Relaxed surfaces of YCu3V4O12 (Im-3)

Miller indices refer to the conventional cell with roughly a = 7.2 Å. A slab's termination, or an adsorbate's site, needn't be the most stable one. Unless it was free, the lattice is the bulk crystal's, which may come from another functional.

A (321) slab (18 Cu, 72 O, 24 V and 6 Y atoms, net moment 12 μB), relaxed in r2SCAN with the first 49 atoms held:
120
Lattice="6.3128 0 0 -2.1043 15.7468 0 0 0 28.9241" pbc="T T F"
O 3.718 0.008 11.932
O 4.306 2.694 12.236
O 2.007 4.232 12.338
Cu 2.104 6.186 12.645
V 5.261 6.186 12.645
V 1.052 14.06 12.645
Cu 4.209 14.06 12.645
O 2.201 8.14 12.951
O -0.097 9.678 13.054
O 0.49 12.365 13.357
O 5.822 0.895 13.494
O 2.007 1.837 13.516
O -0.49 14.845 13.481
Y 0 3.374 13.619
V 3.156 3.374 13.619
V -1.052 11.248 13.619
Cu 2.104 11.248 13.619
O 4.306 4.912 13.721
O 0.49 5.854 13.743
O 4.699 7.651 13.756
O 3.718 10.13 13.88
O 4.306 12.817 14.184
O 2.007 14.355 14.287
V 1.052 0.562 14.593
Cu 4.209 0.562 14.593
Cu 0 8.436 14.593
V 3.156 8.436 14.593
O 4.306 2.516 14.899
O 2.007 4.054 15.002
O 2.595 6.741 15.305
O 1.614 9.221 15.43
O -0.49 11.018 15.443
O 2.007 11.96 15.464
V 1.052 5.624 15.567
Cu 4.209 5.624 15.567
Y 0 13.497 15.567
V 3.156 13.497 15.567
O 2.595 0.23 15.691
O 0.49 2.027 15.704
O -2.007 15.035 15.67
O -0.49 4.507 15.828
O 0.097 7.194 16.132
O 4.112 8.731 16.235
Cu 2.104 2.812 16.541
V 5.261 2.812 16.541
V 1.052 10.685 16.541
Cu 4.209 10.685 16.541
O 4.306 12.639 16.847
O 2.007 14.177 16.95
O -0.212 4.858 6.823
O 3.918 3.053 7.509
O 1.531 2.014 7.757
Y 1.767 4.267 7.829
V 4.946 4.389 7.953
O 3.606 5.592 8.175
O 4.086 15.369 8.519
Cu -0.106 1.565 8.657
V 2.963 1.669 8.77
O 0.357 15.546 9.023
O -0.162 3.604 9.059
O 4.669 7.587 9.387
Cu -0.065 6.684 9.638
O 1.829 12.147 9.612
O 4.261 13.112 9.645
O 4.596 1.244 9.745
O 1.49 5.618 9.668
V -1.189 14.64 9.699
O 2.628 3.243 9.8
V 3.213 6.803 9.781
Y 2.163 14.584 9.853
O 2.285 8.2 10.223
O 0.03 9.846 10.43
Cu 0.08 11.79 10.561
V 1.019 3.945 10.742
Cu 4.19 3.972 10.661
V 3.106 11.89 10.756
O 0.19 13.754 10.912
O 4.227 15.316 11.093
O 0.54 2.223 11.327
O -0.526 4.712 11.514
O 3.66 6.381 11.461
V 1.007 9.011 11.543
O -0.151 7.472 11.585
O 4.727 11.365 11.644
Cu 2.111 1.113 11.684
V 5.223 1.207 11.671
O 2.316 10.479 11.711
Y 4.267 9.013 11.79
O 2.656 13.297 11.822
O 4.756 0.958 17.335
O 3.622 3.551 17.332
V 3.116 0.175 17.4
O 4.246 6.279 17.39
Y 2.018 7.952 17.408
O 1.732 5.509 17.525
V 5.184 7.994 17.642
O 0.139 9.355 17.611
O 2.596 10.334 17.648
Cu -2.05 15.68 17.56
O 0.483 12.12 17.667
O -0.388 14.613 17.885
O 2.167 1.42 17.962
O -0.298 3.321 18.001
V 3.318 5.03 18.192
Cu 0.037 5.06 18.531
V -1.271 12.98 18.466
Cu 2.029 13.028 18.506
O 0.197 7.009 18.875
O 3.957 8.423 18.854
O 3.744 13.785 19.153
O 4.734 11.253 19.282
V 3.056 10.395 19.437
Cu -0.016 10.301 19.565
O 3.626 5.176 19.8
O 2.144 11.702 19.911
O 1.45 9.19 20.019
V 0.647 7.65 20.516
Cu 3.794 6.874 20.9
O 1.896 6.787 21.194
O -0.816 7.586 21.35
